Relaxed crystal structures

TaNi6Te2 (Cmmm), relaxed in r2SCAN:
{"group": "Cmmm", "cell": {"a": 5.248, "b": 19.457, "c": 5.243}, "sites": [["Ta", "2a", 0, 0, 0], ["Ta", "2c", 0.5, 0, 0.5], ["Ni", "2b", 0.5, 0, 0], ["Ni", "2d", 0, 0, 0.5], ["Ni", "16r", 0.2502, 0.0901, 0.2507], ["Ni", "4i", 0, 0.1873, 0], ["Te", "4i", 0, 0.3188, 0], ["Te", "4j", 0, 0.1811, 0.5]]}

TaNi6Te2 (C2/m), no spin, relaxed in r2SCAN:
{"group": "C2/m", "cell": {"a": 20.157, "b": 3.701, "c": 7.33, "beta": 101.68}, "sites": [["Ta", "2a", 0, 0, 0], ["Ta", "2c", 0, 0, 0.5], ["Ni", "4i", 0.4996, 0, 0.2523], ["Ni", "4i", 0.0888, 0, 0.3004], ["Ni", "4i", 0.0898, 0, 0.7974], ["Ni", "4i", 0.588, 0, 0.0488], ["Ni", "4i", 0.5908, 0, 0.5496], ["Ni", "4i", 0.1858, 0, 0.1029], ["Te", "4i", 0.6805, 0, 0.3477], ["Te", "4i", 0.6825, 0, 0.8504]]}

TaNi5PdTe2 (C2/m), relaxed in r2SCAN:
{"group": "C2/m", "cell": {"a": 20.706, "b": 3.749, "c": 7.455, "beta": 102.33}, "sites": [["Ta", "2a", 0, 0, 0], ["Ta", "2c", 0, 0, 0.5], ["Ni", "4i", 0.4996, 0, 0.2508], ["Ni", "4i", 0.0854, 0, 0.3037], ["Ni", "4i", 0.086, 0, 0.7968], ["Ni", "4i", 0.5849, 0, 0.0512], ["Ni", "4i", 0.5856, 0, 0.5497], ["Pd", "4i", 0.1857, 0, 0.1096], ["Te", "4i", 0.6745, 0, 0.3628], ["Te", "4i", 0.6755, 0, 0.8411]]}

TaNi4IrAuTe2 (C2/m), relaxed in r2SCAN:
{"group": "C2/m", "cell": {"a": 20.781, "b": 3.829, "c": 7.713, "beta": 103.51}, "sites": [["Ta", "2a", 0, 0, 0], ["Ta", "2c", 0, 0, 0.5], ["Ir", "4i", 0.4994, 0, 0.2478], ["Ni", "4i", 0.0884, 0, 0.3085], ["Ni", "4i", 0.0899, 0, 0.8022], ["Ni", "4i", 0.5891, 0, 0.0579], ["Ni", "4i", 0.5865, 0, 0.5529], ["Au", "4i", 0.1861, 0, 0.12], ["Te", "4i", 0.6737, 0, 0.3816], ["Te", "4i", 0.6744, 0, 0.8352]]}

TaNi4PdTe2 (I4/mmm), relaxed in r2SCAN:
{"group": "I4/mmm", "cell": {"a": 3.845, "c": 19.212}, "sites": [["Ta", "2a", 0, 0, 0], ["Pd", "2b", 0, 0, 0.5], ["Ni", "8g", 0, 0.5, 0.091], ["Te", "4e", 0, 0, 0.3245]]}

TaNi4IrBi2 (P4/mmm), relaxed in r2SCAN:
{"group": "P4/mmm", "cell": {"a": 3.685, "c": 11.562}, "sites": [["Ta", "1a", 0, 0, 0], ["Ir", "1c", 0.5, 0.5, 0], ["Ni", "4i", 0, 0.5, 0.1619], ["Bi", "2h", 0.5, 0.5, 0.3255]]}

TaNi5PtTe2 (C2/m), relaxed in r2SCAN:
{"group": "C2/m", "cell": {"a": 20.92, "b": 3.749, "c": 7.413, "beta": 103.5}, "sites": [["Ta", "2a", 0, 0, 0], ["Ta", "2c", 0, 0, 0.5], ["Ni", "4i", 0.4992, 0, 0.2526], ["Ni", "4i", 0.0852, 0, 0.3093], ["Ni", "4i", 0.0859, 0, 0.8002], ["Ni", "4i", 0.5834, 0, 0.0559], ["Ni", "4i", 0.5869, 0, 0.5559], ["Pt", "4i", 0.1836, 0, 0.1148], ["Te", "4i", 0.6752, 0, 0.3693], ["Te", "4i", 0.6798, 0, 0.8514]]}

TaNi4IrCuTe2 (C2/m), relaxed in r2SCAN:
{"group": "C2/m", "cell": {"a": 19.954, "b": 3.81, "c": 7.602, "beta": 101.77}, "sites": [["Ta", "2a", 0, 0, 0], ["Ta", "2c", 0, 0, 0.5], ["Ir", "4i", 0.4997, 0, 0.2492], ["Ni", "4i", 0.092, 0, 0.3002], ["Ni", "4i", 0.0934, 0, 0.799], ["Ni", "4i", 0.5932, 0, 0.0505], ["Ni", "4i", 0.5916, 0, 0.5483], ["Cu", "4i", 0.1818, 0, 0.1008], ["Te", "4i", 0.6795, 0, 0.3562], ["Te", "4i", 0.6802, 0, 0.8359]]}

TaNi4RhTe2 (I4/mmm), relaxed in r2SCAN:
{"group": "I4/mmm", "cell": {"a": 3.742, "c": 20.057}, "sites": [["Ta", "2a", 0, 0, 0], ["Rh", "2b", 0, 0, 0.5], ["Ni", "8g", 0, 0.5, 0.0909], ["Te", "4e", 0, 0, 0.3258]]}

NbNi4IrCuTe2 (C2/m), relaxed in r2SCAN:
{"group": "C2/m", "cell": {"a": 19.958, "b": 3.812, "c": 7.604, "beta": 101.79}, "sites": [["Nb", "2a", 0, 0, 0], ["Nb", "2c", 0, 0, 0.5], ["Ir", "4i", 0.4997, 0, 0.2492], ["Ni", "4i", 0.0922, 0, 0.3005], ["Ni", "4i", 0.0935, 0, 0.7987], ["Ni", "4i", 0.5935, 0, 0.0506], ["Ni", "4i", 0.5918, 0, 0.5485], ["Cu", "4i", 0.1816, 0, 0.1003], ["Te", "4i", 0.6796, 0, 0.356], ["Te", "4i", 0.6803, 0, 0.8358]]}

NbNi4IrCuTe2 (I-4m2), relaxed in r2SCAN:
{"group": "I-4m2", "cell": {"a": 3.794, "c": 20.861}, "sites": [["Nb", "2a", 0, 0, 0], ["Ir", "2b", 0, 0, 0.5], ["Ni", "4f", 0, 0.5, 0.0855], ["Ni", "4f", 0, 0.5, 0.9119], ["Cu", "2c", 0, 0.5, 0.25], ["Te", "4e", 0, 0, 0.3315]]}

NbNi4IrCuTe2 (C2/m), relaxed in r2SCAN:
{"group": "C2/m", "cell": {"a": 20.438, "b": 3.743, "c": 7.469, "beta": 101.9}, "sites": [["Nb", "2a", 0, 0, 0], ["Nb", "2c", 0, 0, 0.5], ["Ir", "4i", 0.4992, 0, 0.2496], ["Ni", "4i", 0.0926, 0, 0.3013], ["Ni", "4i", 0.0947, 0, 0.801], ["Cu", "4i", 0.5947, 0, 0.0528], ["Ni", "4i", 0.593, 0, 0.551], ["Ni", "4i", 0.1866, 0, 0.1069], ["Te", "4i", 0.6829, 0, 0.3575], ["Te", "4i", 0.685, 0, 0.8466]]}
